Relaxed crystal structures

TiRh (Cmcm), relaxed in r2SCAN:
{"group": "Cmcm", "cell": {"a": 3.032, "b": 18.691, "c": 4.258}, "sites": [["Ti", "4c", 0, 0.0603, 0.25], ["Ti", "4c", 0, 0.8035, 0.25], ["Rh", "4c", 0, 0.4426, 0.25], ["Rh", "4c", 0, 0.6692, 0.25]]}

Ti3Rh4 (R-3), relaxed in r2SCAN:
{"group": "R-3", "cell": {"a": 11.489, "c": 5.357}, "sites": [["Ti", "18f", 0.041, 0.22, 0.2166], ["Rh", "18f", 0.2498, 0.2057, 0.2962], ["Rh", "3a", 0, 0, 0], ["Rh", "3b", 0, 0, 0.5]]}

TiRh (Pnma), relaxed in r2SCAN:
{"group": "Pnma", "cell": {"a": 5.595, "b": 4.281, "c": 5.082}, "sites": [["Ti", "4c", 0.1673, 0.25, 0.1376], ["Rh", "4c", 0.0532, 0.25, 0.671]]}

Ti7Rh9 (Cmm2), relaxed in r2SCAN:
{"group": "Cmm2", "cell": {"a": 5.855, "b": 8.785, "c": 9.099}, "sites": [["Ti", "2a", 0, 0, 0], ["Ti", "2a", 0, 0, 0.4963], ["Ti", "2b", 0, 0.5, 0.007], ["Ti", "4e", 0, 0.2546, 0.7714], ["Ti", "4e", 0, 0.2747, 0.2909], ["Rh", "2b", 0, 0.5, 0.4838], ["Rh", "4c", 0.25, 0.25, 0.0232], ["Rh", "4c", 0.25, 0.25, 0.5416], ["Rh", "4d", 0.2391, 0, 0.2334], ["Rh", "4d", 0.2489, 0, 0.7525]]}

Ti3Rh5 (P21/m), relaxed in r2SCAN:
{"group": "P2_1/m", "cell": {"a": 5.344, "b": 4.146, "c": 10.623, "beta": 102.15}, "sites": [["Ti", "2e", 0.3427, 0.25, 0.0768], ["Ti", "2e", 0.9106, 0.25, 0.2915], ["Ti", "2e", 0.6989, 0.25, 0.5654], ["Rh", "2e", 0.8403, 0.25, 0.0497], ["Rh", "2e", 0.3951, 0.25, 0.8307], ["Rh", "2e", 0.8849, 0.25, 0.7942], ["Rh", "2e", 0.4531, 0.25, 0.33], ["Rh", "2e", 0.185, 0.25, 0.5582]]}

Ti9Rh7 (Cm), relaxed in r2SCAN:
{"group": "Cm", "cell": {"a": 6.086, "b": 8.56, "c": 9.507, "beta": 99.22}, "sites": [["Ti", "2a", 0.028, 0, 0.1206], ["Ti", "2a", 0.5308, 0, 0.1203], ["Ti", "2a", 0.8997, 0, 0.6056], ["Ti", "2a", 0.4016, 0, 0.6057], ["Ti", "2a", 0.217, 0, 0.8716], ["Rh", "2a", 0.7202, 0, 0.8836], ["Rh", "2a", 0.3331, 0, 0.3376], ["Rh", "2a", 0.8337, 0, 0.3356], ["Ti", "4b", 0.9689, 0.25, 0.8789], ["Ti", "4b", 0.097, 0.2495, 0.3902], ["Rh", "4b", 0.2781, 0.2461, 0.1155], ["Rh", "4b", 0.1635, 0.2525, 0.6568]]}

Ti3Rh5 (Cmmm), relaxed in PBE:
{"group": "Cmmm", "cell": {"a": 7.074, "b": 8.177, "c": 4.054}, "sites": [["Ti", "2a", 0, 0, 0], ["Ti", "4j", 0, 0.2909, 0.5], ["Rh", "2b", 0.5, 0, 0], ["Rh", "4e", 0.25, 0.25, 0], ["Rh", "4h", 0.2142, 0, 0.5]]}

Ti5Rh9 (P-1), relaxed in r2SCAN:
{"group": "P-1", "cell": {"a": 5.376, "b": 7.248, "c": 6.552, "alpha": 111.68, "beta": 80.06, "gamma": 66.25}, "sites": [["Rh", "2i", 0.12, 0.216, 0.0498], ["Ti", "2i", 0.135, 0.6448, 0.2046], ["Ti", "2i", 0.4116, 0.058, 0.3093], ["Ti", "1h", 0.5, 0.5, 0.5], ["Rh", "2i", 0.6077, 0.2378, 0.0677], ["Rh", "2i", 0.6388, 0.6525, 0.2442], ["Rh", "2i", 0.8898, 0.087, 0.3545], ["Rh", "1g", 0, 0.5, 0.5]]}

Ti7Rh9 (C2/m), relaxed in r2SCAN:
{"group": "C2/m", "cell": {"a": 10.787, "b": 8.787, "c": 5.347, "beta": 112.79}, "sites": [["Rh", "2a", 0, 0, 0], ["Ti", "2b", 0, 0.5, 0], ["Ti", "4i", 0.2302, 0, 0.4197], ["Ti", "8j", 0.8802, 0.2356, 0.2227], ["Rh", "2c", 0, 0, 0.5], ["Rh", "2d", 0, 0.5, 0.5], ["Rh", "4i", 0.2642, 0, 0.9643], ["Rh", "8j", 0.8766, 0.2707, 0.7196]]}
